Relaxed structures from a DFT study of these cases:
- RuO4 adsorbed on a full inhibitor layer of butanoic acid (bound by nPrCOOH + OH* → C4H7O2* + H2O; 0.7 per nm²) on methylated amorphous SiO2 (a model of SiOCH), with 2.8 Si-CH3 and 1.4 OH per nm²
- the reaction [C4H6O2]H* + RuO4 → [C4H6O2]ORuO2(OH)* at a full inhibitor layer of butanoic acid (bound by nPrCOOH + OH* → C4H7O2* + H2O; 0.7 per nm²) on methylated amorphous SiO2 (a model of SiOCH), with 2.8 Si-CH3 and 1.4 OH per nm²
- the reaction C-H* + RuO4 → C-(RuO4·H)* at a full inhibitor layer of butanoic acid (bound by nPrCOOH + OH* → C4H7O2* + H2O; 0.7 per nm²) on methylated amorphous SiO2 (a model of SiOCH), with 2.8 Si-CH3 and 1.4 OH per nm²

They can include metastable forms and reference structures, such as a clean host or a free molecule. Learned potentials proposed many of the starting structures, and made any amorphous part.

A slab (C8H26O61RuSi29), relaxed in r2SCAN+rVV10 with the first 34 atoms held:
125
Lattice="12.0481 0 0 -0.1842 12.0409 0 0 0 27.5" pbc="T T F"
H 6.495 8.504 6
H 1.397 2.37 6.221
H 5.891 4.253 6.189
H 11.44 11.547 6.235
O 0.269 11.591 6.618
O 0.771 2.226 6.933
O 8.161 3.645 7.092
H 10.633 4.226 7.212
Si 6.606 3.958 7.436
Si 6.571 8.685 7.449
Si 0.771 0.764 7.654
O 7.192 10.182 7.743
H 2.94 4.14 7.884
Si 9.444 3.98 8.027
O 5.941 2.668 8.148
O 7.549 7.546 8.092
O 5.076 8.57 8.086
O 2.237 0.405 8.21
O 6.488 5.182 8.481
O 9.145 0.083 8.704
O 11.695 0.874 8.784
O 9.067 5.368 8.81
O 3.884 10.753 8.875
O 9.703 2.679 8.951
Si 7.654 6.183 8.968
Si 7.948 10.878 9
Si 3.326 0.06 9.347
Si 10.2 1.178 9.301
Si 4.285 9.267 9.312
O 8.806 9.659 9.647
O 2.968 8.441 9.835
O 6.863 11.426 10.101
O 5.329 9.28 10.562
O 2.308 11.819 10.685
Si 3.012 4.298 9.332
O 3.006 5.893 9.467
O 4.474 1.164 9.659
Si 5.364 2.515 9.667
O 4.383 3.746 9.989
O 1.801 3.597 10.155
O 7.306 6.458 10.517
Si 2.852 7.023 10.581
O 6.538 2.626 10.803
O 10.326 1.094 10.906
Si 9.201 9.473 11.211
O 1.414 6.793 11.299
O 10.684 10.007 11.476
O 11.733 3.267 11.559
O 4.143 7.028 11.576
Si 1.309 3.313 11.675
O 9.017 7.961 11.719
Si 7.092 11.465 11.715
Si 10.469 2.344 11.923
O 9.039 3.158 11.872
Si 4.973 8.398 11.919
Si 7.575 2.414 12.031
Si 7.673 7.084 11.954
Si 2.005 0.288 12.136
O 7.933 0.848 12.067
O 8.184 10.356 12.095
O 1.967 1.923 12.215
O 0.311 11.816 12.293
O 6.414 7.965 12.517
O 1.701 4.574 12.648
O 5.866 11.263 12.746
Si 1.169 6.12 12.762
Si 11.447 10.593 12.77
O 3.989 9.229 12.886
O 7.995 5.954 13.037
O 2.761 11.589 13.221
O 0.269 9.351 13.308
O 10.75 1.823 13.424
O 11.71 6.115 13.366
O 7.06 2.768 13.529
H 9.205 3.891 13.74
O 1.935 7.172 13.752
O 10.398 11.236 13.863
Si 3.354 10.273 13.957
Si 10.254 0.68 14.436
Si 1.137 8.476 14.367
Si 5.952 11.255 14.414
O 9.149 4.264 14.629
Si 8.497 5.768 14.578
H 8.263 10.361 14.698
O 8.741 1.011 14.831
H 7.021 9.129 14.82
O 6.19 0.746 14.916
Si 7.34 1.879 14.903
Si 11.303 6.473 14.942
O 9.715 6.794 14.939
O 2.267 9.498 14.89
O 4.522 10.718 14.956
O 1.086 0.544 15.114
C 7.266 10.161 15.077
O 0.066 7.841 15.399
H 6.224 5.499 15.457
C 7.112 6.062 15.746
H 6.858 7.124 15.736
H 11.394 4.164 15.775
O 11.048 0.782 15.906
C 0.317 0.478 16.032
H 0.868 5.032 16.065
C 11.826 5.118 16.072
H 7.285 10.245 16.167
C 7.218 2.769 16.499
H 6.304 3.359 16.559
H 2.688 1.796 16.728
H 8.071 3.411 16.698
H 7.377 5.801 16.771
H 2.427 11.345 16.928
O 9.651 9.038 16.995
H 11.521 5.336 17.098
H 7.167 2.002 17.276
O -0.001 10.641 17.441
C 0.464 12.001 17.421
H 10.167 0.224 17.492
C 2.761 1.32 17.706
C 1.957 11.968 17.69
H 3.818 1.252 17.961
Ru 10.416 9.997 18.134
O 9.524 11.648 18.09
H 0.132 0.568 18.174
H 2.28 1.966 18.445
H 2.097 11.472 18.653
O 10.728 9.608 19.736
